Relaxed structures from a DFT study of these cases:
- the step along [-12-10] (that of faces tilted towards (0001)) on the (10-11) surface of Ru (P63/mmc); unreconstructed, terrace ending in a close pair of planes, one layer high, from the vicinal (10-12) surface with terraces 6.0 Å wide
- the (10-12) surface of Ru (P63/mmc); unreconstructed, terrace ending in a close pair of planes, vicinal to (10-11)

They can include metastable forms, forms that only their symmetry keeps from distorting, and reference structures, such as a clean host or a free molecule. Many lattices were held, and may come from another functional.

A slab (22 Ru atoms), relaxed in PBEsol:
22
Lattice="2.6867 0 0 0 6.2922 0 0 0 28.7" pbc="T T F"
Ru 2.015 4.451 6.148
Ru 0.672 0.138 7.094
Ru 0.672 2.765 7.557
Ru 2.015 4.739 8.587
Ru 2.015 1.022 9.143
Ru 0.672 3.008 10.176
Ru 0.672 5.593 10.696
Ru 2.015 1.303 11.749
Ru 2.015 3.869 12.258
Ru 0.672 5.871 13.307
Ru 0.672 2.151 13.835
Ru 2.015 4.141 14.865
Ru 2.015 0.422 15.393
Ru 0.672 2.424 16.442
Ru 0.672 4.989 16.951
Ru 2.015 0.699 18.004
Ru 2.015 3.284 18.524
Ru 0.672 5.271 19.557
Ru 0.672 1.554 20.113
Ru 2.015 3.527 21.143
Ru 2.015 6.154 21.606
Ru 0.672 1.841 22.552

A slab (8 Ru atoms), relaxed in PBEsol:
8
Lattice="2.6867 0 0 1.3434 4.8323 0 0 0 18.5" pbc="T T F"
Ru 1.343 0.545 6.129
Ru 1.343 3.186 6.406
Ru 2.687 1.66 8.037
Ru 2.687 4.263 8.365
Ru 1.343 2.81 10.135
Ru 2.687 0.581 10.463
Ru 2.687 3.887 12.094
Ru 1.343 1.695 12.371

A slab (10 Ru atoms), relaxed in PBEsol:
10
Lattice="2.6867 0 0 1.3434 4.8323 0 0 0 20.5" pbc="T T F"
Ru 1.343 0.542 6.107
Ru 1.343 3.181 6.385
Ru 2.687 1.659 8.026
Ru 2.687 4.271 8.357
Ru 1.343 2.795 10.081
Ru 2.687 0.566 10.419
Ru 2.687 3.922 12.143
Ru 1.343 1.702 12.474
Ru 2.687 0.18 14.115
Ru 2.687 2.819 14.393

A slab (12 Ru atoms), relaxed in PBEsol:
12
Lattice="2.6867 0 0 1.3434 4.8323 0 0 0 22.5" pbc="T T F"
Ru 1.343 0.545 6.085
Ru 1.343 3.181 6.369
Ru 2.687 1.658 8.013
Ru 2.687 4.269 8.331
Ru 1.343 2.798 10.068
Ru 2.687 0.566 10.408
Ru 2.687 3.915 12.092
Ru 1.343 1.683 12.432
Ru 2.687 0.212 14.169
Ru 2.687 2.823 14.487
Ru 1.343 1.3 16.131
Ru 1.343 3.937 16.415

A slab (14 Ru atoms), relaxed in PBEsol:
14
Lattice="2.6867 0 0 1.3434 4.8323 0 0 0 24.6" pbc="T T F"
Ru 1.343 0.542 6.118
Ru 1.343 3.18 6.398
Ru 2.687 1.663 8.04
Ru 2.687 4.271 8.367
Ru 1.343 2.797 10.102
Ru 2.687 0.567 10.434
Ru 2.687 3.917 12.124
Ru 1.343 1.685 12.476
Ru 2.687 0.202 14.166
Ru 2.687 2.805 14.498
Ru 1.343 1.331 16.233
Ru 1.343 3.939 16.56
Ru 2.687 2.422 18.202
Ru 1.343 0.228 18.482

A slab (16 Ru atoms), relaxed in PBEsol:
16
Lattice="2.6867 0 0 1.3434 4.8323 0 0 0 26.6" pbc="T T F"
Ru 1.343 0.544 6.099
Ru 1.343 3.182 6.378
Ru 2.687 1.662 8.021
Ru 2.687 4.271 8.347
Ru 1.343 2.799 10.081
Ru 2.687 0.569 10.419
Ru 2.687 3.915 12.11
Ru 1.343 1.684 12.449
Ru 2.687 0.206 14.151
Ru 2.687 2.807 14.49
Ru 1.343 1.321 16.181
Ru 1.343 3.923 16.519
Ru 2.687 2.451 18.253
Ru 1.343 0.228 18.579
Ru 1.343 3.54 20.222
Ru 2.687 1.346 20.501

A slab (18 Ru atoms), relaxed in PBEsol:
18
Lattice="2.6867 0 0 1.3434 4.8323 0 0 0 28.7" pbc="T T F"
Ru 1.343 0.546 6.13
Ru 1.343 3.183 6.412
Ru 2.687 1.661 8.053
Ru 2.687 4.271 8.378
Ru 1.343 2.799 10.112
Ru 2.687 0.57 10.45
Ru 2.687 3.917 12.139
Ru 1.343 1.685 12.484
Ru 2.687 0.204 14.185
Ru 2.687 2.806 14.515
Ru 1.343 1.325 16.216
Ru 1.343 3.926 16.561
Ru 2.687 2.44 18.25
Ru 1.343 0.212 18.588
Ru 1.343 3.572 20.322
Ru 2.687 1.349 20.647
Ru 2.687 4.659 22.288
Ru 1.343 2.465 22.57

A slab (20 Ru atoms), relaxed in PBEsol:
20
Lattice="2.6867 0 0 1.3434 4.8323 0 0 0 30.7" pbc="T T F"
Ru 1.343 0.545 6.11
Ru 1.343 3.183 6.391
Ru 2.687 1.662 8.033
Ru 2.687 4.271 8.359
Ru 1.343 2.798 10.093
Ru 2.687 0.569 10.43
Ru 2.687 3.916 12.12
Ru 1.343 1.686 12.464
Ru 2.687 0.206 14.164
Ru 2.687 2.807 14.5
Ru 1.343 1.323 16.2
Ru 1.343 3.925 16.536
Ru 2.687 2.445 18.236
Ru 1.343 0.214 18.58
Ru 1.343 3.561 20.27
Ru 2.687 1.332 20.607
Ru 2.687 4.691 22.341
Ru 1.343 2.468 22.667
Ru 2.687 0.948 24.309
Ru 2.687 3.586 24.59

A slab (22 Ru atoms), relaxed in PBEsol:
22
Lattice="2.6867 0 0 1.3434 4.8323 0 0 0 32.7" pbc="T T F"
Ru 1.343 0.545 6.09
Ru 1.343 3.183 6.372
Ru 2.687 1.662 8.013
Ru 2.687 4.272 8.339
Ru 1.343 2.799 10.073
Ru 2.687 0.571 10.411
Ru 2.687 3.916 12.1
Ru 1.343 1.686 12.445
Ru 2.687 0.206 14.145
Ru 2.687 2.808 14.48
Ru 1.343 1.325 16.179
Ru 1.343 3.926 16.521
Ru 2.687 2.443 18.22
Ru 1.343 0.213 18.555
Ru 1.343 3.565 20.255
Ru 2.687 1.335 20.6
Ru 2.687 4.68 22.289
Ru 1.343 2.452 22.627
Ru 2.687 0.979 24.361
Ru 2.687 3.589 24.687
Ru 1.343 2.068 26.328
Ru 1.343 4.706 26.61

A slab (24 Ru atoms), relaxed in PBEsol:
24
Lattice="2.6867 0 0 1.3434 4.8323 0 0 0 34.8" pbc="T T F"
Ru 1.343 0.544 6.122
Ru 1.343 3.183 6.403
Ru 2.687 1.662 8.045
Ru 2.687 4.272 8.37
Ru 1.343 2.799 10.104
Ru 2.687 0.57 10.442
Ru 2.687 3.917 12.131
Ru 1.343 1.686 12.476
Ru 2.687 0.205 14.176
Ru 2.687 2.807 14.51
Ru 1.343 1.324 16.21
Ru 1.343 3.926 16.551
Ru 2.687 2.445 18.249
Ru 1.343 0.215 18.59
Ru 1.343 3.564 20.29
Ru 2.687 1.334 20.624
Ru 2.687 4.685 22.324
Ru 1.343 2.454 22.669
Ru 2.687 0.969 24.358
Ru 2.687 3.572 24.696
Ru 1.343 2.1 26.43
Ru 1.343 4.709 26.755
Ru 2.687 3.189 28.397
Ru 1.343 0.994 28.678

A slab (26 Ru atoms), relaxed in PBEsol:
26
Lattice="2.6867 0 0 1.3434 4.8323 0 0 0 36.8" pbc="T T F"
Ru 1.343 0.545 6.102
Ru 1.343 3.183 6.384
Ru 2.687 1.663 8.025
Ru 2.687 4.272 8.351
Ru 1.343 2.8 10.085
Ru 2.687 0.571 10.423
Ru 2.687 3.917 12.112
Ru 1.343 1.687 12.457
Ru 2.687 0.206 14.156
Ru 2.687 2.809 14.492
Ru 1.343 1.324 16.191
Ru 1.343 3.926 16.531
Ru 2.687 2.444 18.23
Ru 1.343 0.215 18.57
Ru 1.343 3.565 20.269
Ru 2.687 1.335 20.609
Ru 2.687 4.683 22.308
Ru 1.343 2.453 22.644
Ru 2.687 0.973 24.343
Ru 2.687 3.574 24.688
Ru 1.343 2.088 26.377
Ru 1.343 4.692 26.715
Ru 2.687 3.219 28.449
Ru 1.343 0.997 28.775
Ru 1.343 4.308 30.416
Ru 2.687 2.114 30.698

A slab (16 Ru atoms), relaxed in PBEsol:
16
Lattice="2.6867 0 0 0 6.2922 0 0 0 24" pbc="T T F"
Ru 0 5.014 6.143
Ru 1.343 0.697 7.092
Ru 1.343 3.324 7.557
Ru 0 5.3 8.582
Ru 0 1.59 9.144
Ru 1.343 3.572 10.166
Ru 1.343 6.155 10.695
Ru 0 1.867 11.757
Ru 0 4.425 12.243
Ru 1.343 0.137 13.305
Ru 1.343 2.72 13.834
Ru 0 4.702 14.856
Ru 0 0.993 15.418
Ru 1.343 2.968 16.443
Ru 1.343 5.595 16.908
Ru 0 1.278 17.857

A slab (22 Ru atoms), relaxed in PBEsol:
22
Lattice="2.6867 0 0 0 6.2922 0 0 0 28.2" pbc="T T F"
Ru 1.343 4.151 6.126
Ru 1.343 0.446 6.648
Ru 0 2.471 7.52
Ru 0 5.03 8.075
Ru 1.343 0.71 9.161
Ru 1.343 3.289 9.673
Ru 0 5.287 10.692
Ru 0 1.581 11.222
Ru 1.343 3.587 12.287
Ru 1.343 6.158 12.8
Ru 0 1.863 13.84
Ru 0 4.429 14.36
Ru 1.343 0.134 15.4
Ru 1.343 2.706 15.913
Ru 0 4.711 16.978
Ru 0 1.006 17.508
Ru 1.343 3.003 18.527
Ru 1.343 5.583 19.039
Ru 0 1.263 20.125
Ru 0 3.821 20.68
Ru 1.343 5.846 21.552
Ru 1.343 2.141 22.074

A slab (16 Ru atoms), relaxed in PBEsol:
16
Lattice="2.6867 0 0 0 6.2922 0 0 0 23.5" pbc="T T F"
Ru 2.015 4.725 6.125
Ru 2.015 1.021 6.647
Ru 0.672 3.037 7.508
Ru 0.672 5.598 8.068
Ru 2.015 1.286 9.164
Ru 2.015 3.868 9.673
Ru 0.672 5.853 10.684
Ru 0.672 2.142 11.205
Ru 2.015 4.15 12.295
Ru 2.015 0.439 12.816
Ru 0.672 2.424 13.827
Ru 0.672 5.006 14.336
Ru 2.015 0.694 15.432
Ru 2.015 3.255 15.992
Ru 0.672 5.271 16.853
Ru 0.672 1.568 17.375
